Relaxed surfaces of TiRhAs (Pnma)

Miller indices refer to the conventional cell with roughly a = 6.3 Å, b = 3.8 Å, c = 7.3 Å. A slab's termination, or an adsorbate's site, needn't be the most stable one. Unless it was free, the lattice is the bulk crystal's, which may come from another functional.

A (210) slab (20 As, 20 Rh and 20 Ti atoms), relaxed in PBEsol:
60
Lattice="7.3517 0 0 0 9.8696 0 0 0 25.5941" pbc="T T F"
As 0.846 0.29 7.275
As 2.83 5.225 7.275
Ti 2.255 2.713 7.721
Ti 1.421 7.648 7.721
Rh 0.525 4.846 8.006
Rh 3.15 9.781 8.006
As 4.604 1.84 8.203
Rh 6.963 2.212 8.18
As 6.424 6.775 8.203
Rh 4.065 7.147 8.18
Ti 5.087 4.407 8.459
Ti 5.941 9.342 8.459
Ti 1.384 0.585 9.916
As 0.911 3.213 9.898
Ti 2.292 5.519 9.916
As 2.765 8.147 9.898
Rh 3.278 2.703 10.2
Rh 0.397 7.638 10.2
Rh 4.186 0.165 10.503
Rh 6.841 5.1 10.503
Ti 5.968 2.285 10.751
Ti 5.059 7.22 10.751
As 4.538 4.637 10.971
As 6.489 9.571 10.971
As 2.785 1.195 12.216
As 0.891 6.13 12.216
Ti 1.343 3.542 12.375
Ti 2.332 8.477 12.375
Rh 0.465 0.76 12.697
Rh 3.211 5.695 12.697
Rh 4.141 3.087 12.897
Rh 6.887 8.022 12.897
Ti 5.019 0.305 13.219
Ti 6.008 5.24 13.219
As 6.461 2.652 13.379
As 4.566 7.587 13.379
As 2.813 4.146 14.623
As 0.862 9.08 14.623
Ti 2.292 1.562 14.843
Ti 1.384 6.497 14.843
Rh 0.51 3.682 15.091
Rh 3.165 8.617 15.091
Rh 6.954 1.145 15.394
Rh 4.073 6.079 15.394
As 4.587 0.635 15.696
Ti 5.06 3.263 15.678
As 6.441 5.57 15.696
Ti 5.968 8.198 15.678
Ti 2.265 4.375 17.135
Ti 1.411 9.31 17.135
Rh 3.287 1.635 17.414
As 0.928 2.007 17.391
Rh 0.389 6.57 17.414
As 2.748 6.942 17.391
Rh 6.826 3.936 17.588
Rh 4.201 8.871 17.588
Ti 5.931 1.134 17.873
Ti 5.097 6.069 17.873
As 4.521 3.557 18.319
As 6.506 8.492 18.319

A (112) slab (20 As, 20 Rh and 20 Ti atoms), relaxed in PBEsol:
60
Lattice="7.3533 0 0 -3.4241 9.818 0 0 0 25.7464" pbc="T T F"
As 2.241 2.123 7.285
As -0.832 4.578 7.254
Rh 0.686 6.481 7.638
Ti 4.16 3.834 7.895
Rh -2 9.777 8.033
Rh 4.426 1.124 8.092
Ti 2.839 8.778 8.103
Ti -0.386 2.172 8.344
As 3.084 6.154 8.315
As 0.217 8.685 8.291
Rh 1.552 4.122 8.52
Ti -1.788 6.773 8.477
Rh -0.98 4.449 9.77
As 4.813 2.568 9.934
As 0.104 0.07 10
Ti 2.299 1.734 10.047
Ti 0.954 6.606 10.103
Rh 3.597 7.478 10.371
Rh -1.141 8.681 10.377
Ti 1.498 9.682 10.607
Ti 3.601 4.772 10.711
As 1.156 3.947 10.934
Rh -0.424 2.094 11.133
As -1.546 6.391 11.101
As 2.793 0.378 12.23
Rh 4.356 2.26 12.244
As 2.081 7.723 12.27
Ti -3.127 9.401 12.581
Ti -1.054 4.363 12.672
Rh 1.679 5.388 12.808
Rh 4.214 6.587 12.938
Ti -0.405 7.611 13.074
Ti 1.667 2.574 13.165
As 6.524 1.779 13.516
As 3.813 4.251 13.476
Rh 1.538 9.714 13.502
Rh 2.389 0.063 14.614
As 0.087 5.584 14.646
As -2.615 8.028 14.812
Ti 2.293 7.203 15.035
Ti 4.396 2.292 15.139
Rh -0.318 3.293 15.369
Rh 2.296 4.497 15.376
Ti 4.939 5.369 15.644
Ti 7.019 0.423 15.7
As 1.861 2.087 15.747
As 1.081 9.407 15.812
Rh -0.48 7.526 15.977
Rh 4.342 7.853 17.226
Ti 0.329 5.201 17.27
As 2.81 5.82 17.431
Ti -1.074 9.802 17.402
As 5.677 3.29 17.456
Ti 3.055 3.197 17.644
Rh 4.892 1.033 17.654
Rh 0.54 2.197 17.714
Ti 1.734 8.141 17.851
Rh 5.208 5.493 18.108
As 7.077 0.033 18.461
As -0.628 7.396 18.492

A (101) slab (12 As, 12 Rh and 12 Ti atoms), relaxed in PBEsol:
36
Lattice="3.8008 0 0 0 9.6784 0 0 0 27.8349" pbc="T T F"
As 0.95 7.251 7.18
Ti 2.851 9.168 7.728
Ti 0.95 4.75 8.02
As 0.95 1.185 8.205
Rh 2.851 2.671 8.252
Rh 2.851 6.704 8.718
Rh 0.95 8.606 9.464
As 2.851 4.538 9.827
Rh 0.95 3.035 10.164
Ti 2.851 0.925 10.437
Ti 0.95 6.018 10.829
As 2.851 7.995 10.909
As 0.95 1.676 12.124
Ti 2.851 3.676 12.282
Ti 0.95 8.79 12.529
Rh 2.851 6.663 12.927
As 0.95 5.176 13.31
Rh 2.851 1.113 13.524
Rh 0.95 2.981 14.311
As 2.851 8.596 14.525
Rh 0.95 7.11 14.908
Ti 2.851 4.983 15.306
Ti 0.95 0.418 15.553
As 2.851 2.418 15.711
As 0.95 5.778 16.926
Ti 2.851 7.754 17.005
Ti 0.95 3.169 17.398
Rh 2.851 1.059 17.671
As 0.95 9.235 18.008
Rh 2.851 5.166 18.37
Rh 0.95 7.068 19.117
Rh 0.95 1.423 19.583
As 2.851 2.909 19.63
Ti 2.851 9.023 19.815
Ti 0.95 4.604 20.106
As 2.851 6.522 20.655

A (013) slab (24 As, 24 Rh and 24 Ti atoms), relaxed in PBEsol:
72
Lattice="6.2948 0 0 0 13.567 0 0 0 25.8329" pbc="T T F"
As 1.502 1.803 7.361
As 1.645 8.587 7.361
Ti 0.084 6.458 7.668
Ti 3.064 13.241 7.668
Rh 2.23 4.148 7.839
As 4.707 4.536 7.787
Rh 0.917 10.932 7.839
As 4.736 11.319 7.787
Rh 4.026 2.104 7.927
Rh 5.416 8.888 7.927
Ti 6.126 0.032 8.294
Ti 3.316 6.815 8.294
Ti 0.192 3.139 9.282
Ti 2.955 9.923 9.282
As 1.566 5.535 9.632
As 1.581 12.318 9.632
Rh 2.247 1.089 9.7
Rh 0.9 7.873 9.7
Rh 5.358 5.7 9.956
Rh 4.084 12.483 9.956
As 4.735 1.28 10.052
As 4.707 8.063 10.052
Ti 3.367 3.698 10.206
Ti 6.075 10.482 10.206
Ti 2.951 6.732 11.475
Ti 0.197 13.515 11.475
As 1.587 2.315 11.657
Rh 0.89 4.624 11.735
As 1.56 9.099 11.657
Rh 2.257 11.408 11.735
Rh 5.391 2.526 11.993
Rh 4.051 9.31 11.993
As 4.702 4.869 12.16
As 4.741 11.653 12.16
Ti 3.352 0.464 12.3
Ti 6.09 7.247 12.3
Ti 2.943 3.52 13.533
Ti 0.205 10.303 13.533
As 1.554 5.898 13.673
As 1.593 12.682 13.673
Rh 0.904 1.458 13.84
Rh 2.243 8.241 13.84
Rh 4.037 6.143 14.097
Rh 5.405 12.927 14.097
As 4.708 1.669 14.176
As 4.734 8.452 14.176
Ti 6.098 4.036 14.358
Ti 3.344 10.819 14.358
Ti 2.928 0.286 15.627
Ti 0.22 7.069 15.627
As 1.56 2.704 15.781
As 1.588 9.487 15.781
Rh 2.211 5.067 15.877
Rh 0.936 11.851 15.877
Rh 4.048 2.895 16.133
Rh 5.395 9.678 16.133
As 4.713 5.233 16.201
As 4.729 12.016 16.201
Ti 6.103 0.844 16.55
Ti 3.339 7.628 16.55
Ti 0.169 3.952 17.539
Ti 2.978 10.736 17.539
Rh 2.269 1.88 17.906
Rh 0.879 8.663 17.906
As 1.559 6.231 18.046
Rh 5.378 6.619 17.993
As 1.588 13.015 18.046
Rh 4.064 13.402 17.993
Ti 3.231 4.309 18.165
Ti 6.211 11.093 18.165
As 4.793 2.181 18.472
As 4.649 8.964 18.472
